Relaxed structures from a DFT study of S on As's site at the Ga core of the 30° Shockley partial in GaAs (F-43m)

They can include metastable forms and reference structures, such as a clean host or a free molecule. Learned potentials proposed many of the starting structures, and made any amorphous part.

The defect in the dipole's cell (As287Ga288S, charge +1), relaxed in r2SCAN:
576
Lattice="21.4436 -19.6645 0.9696 20.3312 19.6645 -0.8532 0 0 16.0337" pbc="T T T"
As 12.494 9.407 -0.361
Ga 28.72 10.225 -0.287
As 17.196 6.133 -0.184
As 24.149 6.122 -0.152
Ga 19.516 6.942 -0.152
Ga 26.45 6.941 -0.207
As 19.488 9.395 -0.164
As 26.425 9.39 -0.209
Ga 14.829 10.215 -0.234
Ga 21.804 10.208 -0.158
As 14.856 12.677 -0.207
Ga 24.114 13.478 -0.15
As 21.916 2.85 -0.072
Ga 17.262 3.682 -0.119
Ga 24.218 3.671 -0.099
As 21.805 12.662 -0.122
Ga 17.188 13.486 -0.133
As 24.137 15.931 -0.075
Ga 22.026 0.398 0.044
As 17.252 15.943 -0.048
Ga 19.583 16.777 -0.02
As 12.97 -0.457 0.142
Ga 15.216 0.414 0.053
Ga 26.864 -2.861 0.236
Ga 12.989 -2.917 0.287
As 31.637 -3.587 0.389
Ga 10.73 -6.304 0.47
Ga 31.623 -6.074 0.495
As 10.758 -3.896 0.477
As 8.393 -7.008 0.596
Ga 6.1 -2.902 0.721
Ga 33.98 -2.8 0.859
As 6.139 -0.428 0.86
Ga 3.901 0.442 0.967
As 41.222 -0.424 1.099
Ga 38.935 0.411 1.16
As 4.218 2.885 1.204
As 34.15 -0.333 1.272
Ga 6.581 3.687 1.267
As 6.636 6.144 1.369
Ga 34.506 3.758 1.501
As 34.505 6.191 1.535
Ga 8.982 6.929 1.557
Ga 11.329 10.252 1.617
As 11.428 2.809 1.683
S 32.188 3.039 1.696
As 13.69 6.131 1.721
Ga 29.893 7.007 1.672
As 29.891 9.44 1.696
As 9.583 -0.622 1.764
Ga 13.744 3.674 1.797
Ga 27.667 3.69 1.849
As 27.615 6.14 1.791
Ga 16.018 6.946 1.805
As 16.001 9.403 1.784
As 22.96 9.389 1.843
Ga 18.326 10.213 1.838
Ga 25.268 10.203 1.805
As 25.262 12.653 1.835
As 30.055 -0.389 1.943
As 18.435 2.857 1.91
As 25.381 2.853 1.91
Ga 20.747 3.671 1.92
As 20.679 6.123 1.861
Ga 22.989 6.938 1.853
As 18.34 12.669 1.874
Ga 20.659 13.487 1.893
As 23.219 -0.422 2.047
Ga 25.518 0.4 2.007
As 20.709 15.943 1.977
Ga 23.025 16.774 1.958
As 16.279 -0.415 2.113
Ga 11.766 0.396 2.075
Ga 18.577 0.408 2.069
As 18.726 -16.79 2.21
Ga 21.042 -15.955 2.176
As 21.044 -3.688 2.19
Ga 16.411 -2.867 2.216
Ga 23.356 -2.873 2.191
As 21.107 -13.501 2.251
Ga 16.5 -12.678 2.311
Ga 23.429 -12.682 2.261
As 16.496 -10.227 2.334
As 23.452 -10.226 2.289
Ga 18.809 -9.41 2.29
Ga 25.778 -9.412 2.332
As 18.788 -6.957 2.273
As 25.772 -6.953 2.306
Ga 21.101 -6.141 2.257
As 14.118 -3.704 2.307
As 28.061 -3.669 2.285
Ga 30.385 -2.817 2.32
Ga 14.158 -6.156 2.352
Ga 28.099 -6.131 2.378
Ga 9.557 -3.01 2.408
Ga 32.179 0.671 2.417
As 30.45 -10.259 2.484
Ga 11.877 -9.436 2.467
As 11.862 -6.996 2.496
As 32.794 -6.935 2.534
Ga 7.233 -6.202 2.616
As 7.251 -3.758 2.67
Ga 7.493 0.414 2.747
Ga 35.134 -6.146 2.752
As 35.186 -3.682 2.836
Ga 37.546 -2.892 2.934
As 2.831 -0.425 2.976
Ga 0.547 0.42 3.037
As 37.788 -0.437 3.145
Ga 35.505 0.353 3.241
As 7.795 2.827 3.26
As 35.582 2.846 3.462
Ga 10.17 3.586 3.609
As 10.164 6.072 3.594
Ga 33.386 6.999 3.571
As 12.494 9.406 3.649
Ga 31.051 3.852 3.745
As 31.06 6.256 3.661
Ga 12.493 6.93 3.699
Ga 28.733 10.225 3.722
As 28.835 2.845 3.827
As 14.928 2.854 3.845
As 17.19 6.126 3.826
Ga 26.457 6.952 3.803
As 19.489 9.394 3.844
As 26.43 9.401 3.799
Ga 14.826 10.222 3.774
As 14.845 12.687 3.802
As 21.919 2.853 3.934
Ga 17.255 3.672 3.894
Ga 24.219 3.672 3.91
As 24.157 6.125 3.855
Ga 19.511 6.939 3.858
Ga 21.806 10.21 3.851
As 21.816 12.667 3.885
Ga 17.179 13.487 3.88
Ga 24.129 13.487 3.858
As 24.181 15.946 3.93
Ga 22.062 0.402 4.042
Ga 28.908 0.362 3.972
As 17.232 15.944 3.972
Ga 19.561 16.775 3.994
As 19.768 -0.418 4.063
As 26.624 -0.426 4.055
Ga 15.058 0.41 4.087
As 22.18 -16.783 4.173
Ga 17.562 -15.96 4.22
Ga 24.512 -15.952 4.185
As 17.579 -3.69 4.217
As 24.532 -3.693 4.219
Ga 19.881 -2.869 4.185
As 12.733 -0.436 4.198
As 17.635 -13.505 4.3
As 24.584 -13.497 4.269
Ga 19.951 -12.682 4.263
Ga 26.917 -12.685 4.332
As 19.965 -10.227 4.292
Ga 22.283 -9.411 4.289
As 15.329 -6.963 4.34
As 22.267 -6.957 4.271
Ga 17.633 -6.141 4.279
Ga 24.588 -6.147 4.295
Ga 12.941 -2.884 4.3
Ga 26.849 -2.871 4.254
As 13.05 -10.236 4.438
As 26.951 -10.223 4.351
Ga 15.353 -9.41 4.352
As 29.299 -6.934 4.408
As 31.661 -3.588 4.399
Ga 29.285 -9.409 4.46
Ga 10.671 -6.14 4.488
Ga 31.629 -6.074 4.5
As 10.638 -3.662 4.5
As 8.384 -6.993 4.605
Ga 6.169 -2.903 4.723
As 6.414 -0.439 4.818
Ga 34.037 -2.855 4.854
Ga 4.088 0.416 4.939
Ga 32.26 0.675 4.904
As 41.148 -0.424 5.129
Ga 38.861 0.414 5.203
As 4.246 2.873 5.202
As 34.373 -0.434 5.271
Ga 6.596 3.676 5.261
As 6.646 6.138 5.365
Ga 34.524 3.774 5.499
As 34.54 6.206 5.551
Ga 8.987 6.929 5.558
Ga 11.328 10.253 5.625
As 11.386 2.786 5.715
As 32.243 2.992 5.656
As 13.677 6.113 5.734
Ga 29.901 6.994 5.711
As 29.894 9.431 5.709
Ga 13.725 3.65 5.816
Ga 27.675 3.687 5.833
As 27.616 6.138 5.797
Ga 16.009 6.937 5.813
As 15.997 9.396 5.789
Ga 18.324 10.207 5.845
Ga 25.267 10.198 5.816
As 30.242 -0.352 5.938
As 18.441 2.857 5.916
As 25.383 2.854 5.916
Ga 20.751 3.671 5.927
As 20.682 6.123 5.868
Ga 22.992 6.936 5.859
As 22.959 9.387 5.851
As 25.257 12.647 5.85
As 18.342 12.664 5.878
Ga 20.662 13.486 5.896
Ga 18.595 0.408 6.041
Ga 25.484 0.4 6.048
As 20.716 15.942 5.974
Ga 23.032 16.78 5.952
As 16.304 -0.421 6.06
As 23.195 -0.423 6.074
As 18.697 -16.786 6.214
Ga 21.022 -15.954 6.182
As 21.042 -3.686 6.204
Ga 16.412 -2.873 6.209
Ga 23.353 -2.874 6.204
As 21.099 -13.5 6.26
Ga 16.512 -12.657 6.322
Ga 23.421 -12.676 6.271
As 16.507 -10.211 6.349
As 23.45 -10.221 6.297
Ga 18.816 -9.401 6.303
Ga 25.778 -9.407 6.343
As 18.79 -6.95 6.288
As 25.777 -6.948 6.314
Ga 14.163 -6.161 6.346
Ga 21.102 -6.138 6.269
As 14.12 -3.709 6.284
As 28.078 -3.658 6.289
Ga 30.406 -2.792 6.319
Ga 11.626 0.385 6.272
Ga 11.877 -9.442 6.444
As 11.866 -7.003 6.437
Ga 28.106 -6.123 6.385
As 30.451 -10.26 6.49
As 32.79 -6.934 6.546
Ga 7.227 -6.215 6.636
Ga 9.523 -3.009 6.626
As 7.225 -3.775 6.716
Ga 35.13 -6.15 6.775
As 35.174 -3.69 6.878
As 2.868 -0.417 6.914
Ga 7.349 0.434 6.948
Ga 37.526 -2.881 6.957
Ga 0.578 0.421 6.991
As 37.701 -0.42 7.201
As 9.516 -0.615 7.255
Ga 35.408 0.443 7.336
As 7.756 2.853 7.289
As 35.601 2.902 7.487
Ga 10.147 3.603 7.631
As 10.154 6.082 7.605
Ga 33.374 7.005 7.575
Ga 31.074 3.745 7.702
As 31.072 6.19 7.683
Ga 12.488 6.933 7.708
As 12.494 9.407 7.656
Ga 28.725 10.216 7.73
As 28.813 2.884 7.843
As 17.196 6.134 7.833
Ga 26.455 6.937 7.814
As 26.427 9.386 7.807
Ga 14.829 10.214 7.782
As 14.855 12.675 7.809
Ga 29.001 0.439 7.912
As 14.951 2.853 7.852
As 21.919 2.85 7.944
Ga 17.264 3.683 7.9
Ga 24.223 3.67 7.919
As 24.152 6.121 7.864
Ga 19.517 6.942 7.866
As 19.489 9.395 7.853
Ga 21.804 10.207 7.86
As 21.805 12.662 7.895
Ga 17.187 13.486 7.884
Ga 24.114 13.477 7.868
As 24.136 15.931 7.942
As 26.703 -0.412 8.031
As 17.251 15.942 7.969
Ga 19.582 16.777 7.997
As 19.726 -0.416 8.081
Ga 15.216 0.414 8.07
Ga 22.027 0.399 8.061
As 22.183 -16.783 8.168
Ga 17.58 -15.954 8.249
Ga 24.516 -15.955 8.18
As 17.563 -3.684 8.228
As 24.543 -3.685 8.225
Ga 19.868 -2.866 8.194
As 12.97 -0.457 8.159
As 17.64 -13.498 8.312
As 24.586 -13.5 8.268
Ga 19.953 -12.679 8.276
Ga 26.921 -12.696 8.333
As 19.971 -10.224 8.301
Ga 22.287 -9.408 8.299
As 22.273 -6.953 8.279
Ga 17.622 -6.137 8.29
Ga 24.594 -6.14 8.302
Ga 12.989 -2.917 8.304
Ga 26.862 -2.861 8.254
As 13.03 -10.214 8.448
As 26.951 -10.232 8.357
Ga 15.341 -9.406 8.362
As 15.314 -6.956 8.352
As 29.294 -6.938 8.418
As 31.644 -3.588 8.411
Ga 29.284 -9.413 8.467
Ga 10.73 -6.305 8.487
Ga 31.622 -6.072 8.511
As 10.758 -3.897 8.493
As 8.395 -7.014 8.611
Ga 6.1 -2.903 8.738
Ga 33.999 -2.811 8.877
As 6.138 -0.428 8.877
Ga 3.9 0.442 8.983
As 41.221 -0.424 9.115
Ga 38.932 0.412 9.176
As 4.214 2.885 9.22
As 34.159 -0.366 9.296
Ga 6.578 3.686 9.284
As 6.635 6.144 9.386
Ga 34.489 3.754 9.526
As 34.53 6.194 9.555
Ga 8.981 6.928 9.574
Ga 11.327 10.252 9.633
As 11.427 2.809 9.7
As 32.192 2.998 9.708
As 13.689 6.131 9.738
Ga 29.905 6.998 9.697
As 29.894 9.435 9.715
As 9.582 -0.623 9.781
Ga 13.744 3.674 9.814
As 27.622 6.134 9.809
Ga 16.017 6.946 9.822
As 16 9.403 9.801
Ga 25.271 10.201 9.822
As 18.439 2.858 9.928
As 25.385 2.853 9.928
Ga 20.753 3.671 9.938
Ga 27.677 3.681 9.872
As 20.682 6.123 9.879
Ga 22.993 6.936 9.87
As 22.963 9.388 9.86
Ga 18.325 10.213 9.855
As 18.339 12.669 9.891
As 25.264 12.651 9.852
Ga 20.659 13.487 9.91
As 30.045 -0.411 9.968
Ga 25.52 0.401 10.023
As 20.708 15.943 9.994
Ga 23.024 16.774 9.975
As 16.28 -0.414 10.13
As 23.221 -0.421 10.063
Ga 11.766 0.395 10.092
Ga 18.578 0.409 10.086
As 18.728 -16.789 10.226
Ga 21.041 -15.956 10.192
As 21.045 -3.685 10.206
Ga 16.411 -2.866 10.233
Ga 23.356 -2.872 10.208
As 21.107 -13.502 10.268
Ga 16.502 -12.663 10.329
Ga 23.427 -12.684 10.278
As 23.45 -10.228 10.306
Ga 18.815 -9.402 10.307
Ga 25.775 -9.415 10.349
As 18.791 -6.951 10.29
As 25.768 -6.958 10.323
Ga 21.104 -6.137 10.274
As 14.118 -3.703 10.324
As 28.052 -3.681 10.301
Ga 30.372 -2.827 10.336
As 16.505 -10.215 10.352
Ga 14.158 -6.155 10.369
Ga 28.093 -6.138 10.394
Ga 9.557 -3.011 10.425
Ga 32.169 0.654 10.393
As 30.449 -10.259 10.5
Ga 11.877 -9.436 10.485
As 11.863 -6.996 10.513
As 32.793 -6.936 10.551
Ga 7.236 -6.207 10.632
As 7.252 -3.761 10.687
Ga 35.135 -6.153 10.772
Ga 7.493 0.414 10.763
As 35.191 -3.695 10.857
Ga 37.546 -2.892 10.952
As 2.83 -0.425 10.993
Ga 0.546 0.421 11.053
As 37.789 -0.437 11.163
Ga 35.509 0.364 11.258
As 7.794 2.827 11.276
As 35.618 2.855 11.476
Ga 10.169 3.586 11.625
As 10.163 6.072 11.611
Ga 33.38 6.997 11.575
Ga 31.078 3.844 11.729
As 31.055 6.257 11.702
Ga 12.492 6.931 11.716
As 12.494 9.406 11.666
Ga 28.737 10.22 11.74
As 17.19 6.126 11.842
Ga 26.463 6.948 11.818
As 26.433 9.398 11.817
Ga 14.825 10.221 11.794
As 14.845 12.686 11.823
As 14.929 2.854 11.862
As 28.843 2.855 11.862
Ga 17.256 3.672 11.911
Ga 24.23 3.671 11.932
As 24.161 6.124 11.873
Ga 19.512 6.939 11.875
As 19.49 9.393 11.86
Ga 21.807 10.21 11.867
As 21.817 12.667 11.901
Ga 17.178 13.487 11.898
Ga 24.13 13.487 11.874
As 24.181 15.945 11.946
Ga 28.908 0.373 11.989
As 21.927 2.853 11.954
As 17.232 15.944 11.99
Ga 19.561 16.775 12.012
As 19.77 -0.417 12.08
As 26.625 -0.426 12.071
Ga 15.058 0.41 12.104
Ga 22.064 0.403 12.059
As 22.178 -16.783 12.192
Ga 17.579 -15.96 12.248
Ga 24.509 -15.953 12.203
As 17.58 -3.688 12.234
As 24.53 -3.694 12.236
Ga 19.882 -2.868 12.202
As 12.734 -0.435 12.215
As 17.642 -13.503 12.314
As 24.583 -13.498 12.286
Ga 19.953 -12.68 12.28
Ga 26.916 -12.686 12.349
As 19.967 -10.225 12.308
Ga 22.284 -9.41 12.306
As 22.266 -6.956 12.287
Ga 17.634 -6.139 12.296
Ga 24.587 -6.147 12.311
Ga 12.941 -2.884 12.317
Ga 26.846 -2.871 12.268
As 26.95 -10.225 12.368
Ga 15.352 -9.407 12.367
As 15.33 -6.961 12.357
As 29.298 -6.936 12.425
As 31.659 -3.587 12.413
As 13.052 -10.236 12.455
Ga 29.284 -9.41 12.477
Ga 10.671 -6.14 12.504
Ga 31.628 -6.072 12.516
As 10.638 -3.662 12.517
As 8.386 -6.997 12.624
Ga 6.17 -2.904 12.738
As 6.414 -0.44 12.834
Ga 34.039 -2.855 12.868
Ga 32.253 0.635 12.879
Ga 4.088 0.416 12.955
As 41.15 -0.424 13.146
Ga 38.864 0.414 13.218
As 4.246 2.873 13.219
As 34.378 -0.439 13.285
Ga 6.596 3.677 13.278
As 6.646 6.138 13.382
Ga 34.515 3.764 13.491
As 34.539 6.2 13.557
Ga 8.987 6.929 13.575
Ga 11.328 10.254 13.642
As 11.385 2.786 13.731
As 32.244 2.958 13.682
Ga 29.902 6.996 13.727
As 29.894 9.434 13.738
Ga 13.724 3.65 13.832
As 13.677 6.113 13.751
As 27.618 6.138 13.82
Ga 16.009 6.936 13.83
As 15.997 9.395 13.806
Ga 25.267 10.198 13.83
As 18.441 2.857 13.933
As 25.394 2.855 13.946
Ga 20.751 3.671 13.943
Ga 27.69 3.686 13.853
As 20.682 6.123 13.885
Ga 22.992 6.936 13.874
As 22.959 9.387 13.867
Ga 18.325 10.207 13.861
As 25.257 12.647 13.867
As 18.343 12.664 13.894
Ga 20.663 13.486 13.913
As 30.238 -0.36 13.956
As 20.717 15.942 13.991
Ga 23.033 16.78 13.968
As 16.304 -0.421 14.077
As 23.196 -0.423 14.092
Ga 18.595 0.408 14.057
Ga 25.485 0.401 14.062
As 18.704 -16.786 14.244
Ga 21.026 -15.954 14.208
As 21.042 -3.686 14.222
Ga 16.413 -2.872 14.226
Ga 23.353 -2.873 14.221
As 21.1 -13.5 14.278
Ga 16.51 -12.659 14.331
Ga 23.422 -12.677 14.289
As 23.45 -10.221 14.315
Ga 18.816 -9.401 14.318
As 18.79 -6.95 14.305
As 25.775 -6.95 14.331
Ga 21.102 -6.138 14.286
As 14.12 -3.709 14.302
As 28.073 -3.664 14.304
Ga 30.396 -2.794 14.33
Ga 11.626 0.385 14.289
As 16.506 -10.213 14.363
Ga 25.777 -9.408 14.36
Ga 14.163 -6.16 14.362
Ga 28.104 -6.126 14.4
As 30.451 -10.259 14.507
Ga 11.877 -9.44 14.456
As 11.866 -7.002 14.454
As 32.789 -6.933 14.562
Ga 9.523 -3.008 14.642
Ga 7.227 -6.214 14.651
As 7.226 -3.775 14.733
Ga 35.128 -6.146 14.795
As 35.17 -3.682 14.899
As 2.869 -0.417 14.931
Ga 37.524 -2.882 14.974
Ga 0.58 0.421 15.009
Ga 7.35 0.434 14.964
As 37.707 -0.42 15.22
As 9.516 -0.615 15.272
Ga 35.415 0.435 15.335
As 7.757 2.853 15.305
As 35.581 2.894 15.492
Ga 10.148 3.604 15.648
As 10.155 6.083 15.622
Ga 33.38 7.01 15.572
Ga 31.089 3.747 15.692
As 31.082 6.188 15.713
Ga 12.489 6.933 15.725
Ga 28.999 0.429 15.916
As 14.95 2.852 15.868
As 28.837 2.877 15.882
As 26.702 -0.411 16.049
As 19.725 -0.416 16.098
As 22.189 -16.783 16.19
Ga 24.52 -15.955 16.2
As 17.563 -3.685 16.245
As 24.544 -3.684 16.243
Ga 19.867 -2.867 16.211
Ga 17.575 -15.952 16.273
As 17.637 -13.499 16.325
As 24.587 -13.5 16.285
Ga 19.953 -12.679 16.292
As 19.969 -10.225 16.318
Ga 22.287 -9.408 16.317
As 22.273 -6.953 16.296
Ga 17.622 -6.138 16.306
Ga 24.594 -6.14 16.319
Ga 26.923 -12.695 16.351
As 26.952 -10.231 16.374
Ga 15.342 -9.407 16.376
As 15.314 -6.958 16.369
As 29.294 -6.937 16.434
As 13.03 -10.212 16.463
Ga 29.284 -9.413 16.484
